Relaxed structures: P-6m2 InSe(0001) on I4/mmm Ba2ZrS4(001)

5 cells of InSe(0001) on 3 of Ba2ZrS4(001), with [10-10] along [1-10]; the film is strained by +4.5% and +0.6% in the plane and −1.7% along its normal. The learned potential PET-MAD placed the film on the substrate, for up to three pairs of terminations. DFT then relaxed up to 6 Å on each side of the interface, with the rest of the substrate held and the rest of the film rigid, and the same atoms of each slab alone.

The interface (18 Ba, 40 In, 36 S, 40 Se and 9 Zr atoms), relaxed in r2SCAN+rVV10:
143
Lattice="4.9585 4.9585 0 -9.917 4.9585 0 0 0 67.2" pbc="T T F"
S -4.964 4.953 6.637
S -0.006 4.953 6.637
S 4.952 4.953 6.637
Ba -2.472 2.478 7.071
Ba -7.431 7.436 7.071
Ba -2.472 7.436 7.071
S -4.952 2.476 9.21
S 0.006 2.477 9.21
Zr -9.914 4.956 9.175
S -7.437 4.956 9.21
Zr -4.955 4.956 9.175
S -2.478 4.956 9.21
Zr 0.003 4.956 9.175
S 2.48 4.956 9.21
S -4.952 7.435 9.21
Ba -2.479 2.479 11.446
Ba 2.479 2.479 11.446
Ba -2.479 7.438 11.446
S 0 0 11.789
S -4.958 4.958 11.789
S 0 4.958 11.789
S -2.479 2.479 14.512
S 2.479 2.479 14.512
S -2.479 7.438 14.512
Ba 0 0 14.855
Ba -4.958 4.958 14.855
Ba 0 4.958 14.855
S -4.958 2.479 17.092
Zr -2.479 2.479 17.092
S 0 2.479 17.092
Zr 2.479 2.479 17.092
S -7.438 4.958 17.092
S -2.479 4.958 17.092
S 2.479 4.958 17.092
S -4.958 7.438 17.092
Zr -2.479 7.438 17.092
Ba 0 0 19.328
Ba -4.958 4.958 19.328
Ba 0 4.958 19.328
S -2.479 2.479 19.671
S 2.479 2.479 19.671
S -2.479 7.438 19.671
S 0 0 22.394
S -4.958 4.958 22.394
S 0 4.958 22.394
Ba -2.479 2.479 22.737
Ba 2.479 2.479 22.737
Ba -2.479 7.438 22.737
S 0 2.481 24.929
S -7.435 4.935 24.949
S -2.482 4.979 24.94
Zr 0.002 0.003 25.009
S -4.939 2.478 25.006
Zr -4.959 4.958 25.002
Zr -0.002 4.957 25.008
S -4.983 7.441 25.011
S 2.479 4.96 25.054
Ba -2.443 2.54 27.175
Ba -7.485 7.381 27.174
Ba -2.481 7.425 27.174
S -0.116 4.882 27.546
S -4.944 4.96 27.54
S -9.8 5.053 27.544
Se -0.017 2.505 30.385
Se -6.989 4.452 30.4
Se -2.942 5.506 30.41
Se 1.031 6.528 30.435
Se -6.019 8.394 30.423
In 1.632 4.187 31.63
In -9.28 5.156 31.577
In -5.275 6.114 31.601
In -2.265 3.223 31.672
In -1.288 7.162 31.66
In -2.29 3.2 34.447
In 1.664 4.185 34.423
In -9.25 5.168 34.391
In -5.276 6.158 34.406
In -1.301 7.162 34.44
Se -0.008 2.507 35.624
Se -6.949 4.491 35.624
Se -2.983 5.482 35.624
Se 0.984 6.474 35.624
Se -5.958 8.458 35.624
Se -2.307 3.189 38.715
Se 1.659 4.18 38.715
Se -9.249 5.172 38.715
Se -5.283 6.164 38.715
Se -1.316 7.155 38.715
In -1.627 0.896 39.926
In -4.602 3.872 39.926
In -0.635 4.863 39.926
In -7.577 6.847 39.926
In -3.61 7.838 39.926
In -1.625 0.89 42.718
In -4.6 3.865 42.718
In -0.633 4.857 42.718
In -7.575 6.84 42.718
In -3.608 7.832 42.718
Se -2.307 3.185 43.929
Se 1.66 4.176 43.929
Se -9.249 5.168 43.929
Se -5.282 6.16 43.929
Se -1.315 7.151 43.929
Se -0.008 2.512 47.021
Se -6.95 4.495 47.021
Se -2.983 5.487 47.021
Se 0.983 6.479 47.021
Se -5.958 8.462 47.021
In -2.301 3.197 48.232
In 1.666 4.188 48.232
In -9.243 5.18 48.232
In -5.276 6.172 48.232
In -1.309 7.163 48.232
In -2.299 3.19 51.024
In 1.668 4.181 51.024
In -9.241 5.173 51.024
In -5.274 6.165 51.024
In -1.307 7.157 51.024
Se -0.008 2.507 52.236
Se -6.949 4.491 52.236
Se -2.983 5.482 52.236
Se 0.984 6.474 52.236
Se -5.958 8.458 52.236
Se -2.307 3.189 55.327
Se 1.659 4.18 55.327
Se -9.249 5.172 55.327
Se -5.283 6.164 55.327
Se -1.316 7.155 55.327
In -1.627 0.896 56.538
In -4.602 3.872 56.538
In -0.635 4.863 56.538
In -7.577 6.847 56.538
In -3.61 7.838 56.538
In -1.617 0.893 59.331
In -4.592 3.868 59.331
In -0.625 4.86 59.331
In -7.567 6.843 59.331
In -3.6 7.835 59.331
Se -2.3 3.188 60.544
Se 1.667 4.179 60.544
Se -9.242 5.171 60.544
Se -5.275 6.163 60.544
Se -1.309 7.154 60.544

The strained slab of P-6m2 InSe(0001) alone (40 In and 40 Se atoms), relaxed in r2SCAN+rVV10:
80
Lattice="4.9585 4.9585 0 -9.917 4.9585 0 0 0 43.2" pbc="T T F"
Se 0 2.52 6.535
Se -6.942 4.497 6.532
Se -2.977 5.49 6.53
Se 0.989 6.484 6.532
Se -5.948 8.468 6.531
In -2.293 3.199 7.744
In 1.677 4.193 7.744
In -9.234 5.183 7.743
In -5.268 6.174 7.742
In -1.304 7.164 7.743
In -2.299 3.205 10.543
In 1.667 4.198 10.541
In -9.241 5.189 10.542
In -5.274 6.181 10.542
In -1.308 7.172 10.542
Se -0.008 2.521 11.75
Se -6.95 4.504 11.75
Se -2.983 5.496 11.75
Se 0.984 6.488 11.75
Se -5.958 8.471 11.75
Se -2.308 3.202 14.841
Se 1.659 4.194 14.841
Se -9.249 5.185 14.841
Se -5.283 6.177 14.841
Se -1.316 7.169 14.841
In -1.627 0.91 16.052
In -4.602 3.885 16.052
In -0.635 4.877 16.052
In -7.577 6.86 16.052
In -3.61 7.852 16.052
In -1.625 0.903 18.844
In -4.6 3.878 18.844
In -0.633 4.87 18.844
In -7.575 6.853 18.844
In -3.608 7.845 18.844
Se -2.307 3.198 20.056
Se 1.66 4.19 20.056
Se -9.249 5.181 20.056
Se -5.282 6.173 20.056
Se -1.315 7.165 20.056
Se -0.008 2.525 23.148
Se -6.95 4.509 23.148
Se -2.983 5.501 23.148
Se 0.983 6.492 23.148
Se -5.959 8.476 23.148
In -2.301 3.21 24.358
In 1.666 4.202 24.358
In -9.243 5.193 24.358
In -5.276 6.185 24.358
In -1.309 7.177 24.358
In -2.299 3.203 27.15
In 1.668 4.195 27.15
In -9.241 5.187 27.15
In -5.274 6.178 27.15
In -1.307 7.17 27.15
Se -0.008 2.521 28.362
Se -6.95 4.504 28.362
Se -2.983 5.496 28.362
Se 0.984 6.488 28.362
Se -5.958 8.471 28.362
Se -2.308 3.202 31.453
Se 1.659 4.194 31.453
Se -9.249 5.185 31.453
Se -5.283 6.177 31.453
Se -1.316 7.169 31.453
In -1.627 0.91 32.664
In -4.602 3.885 32.664
In -0.635 4.877 32.664
In -7.577 6.86 32.664
In -3.61 7.852 32.664
In -1.617 0.907 35.457
In -4.592 3.882 35.457
In -0.626 4.873 35.457
In -7.567 6.857 35.457
In -3.601 7.848 35.457
Se -2.3 3.201 36.67
Se 1.666 4.193 36.67
Se -9.242 5.184 36.67
Se -5.275 6.176 36.67
Se -1.309 7.168 36.67
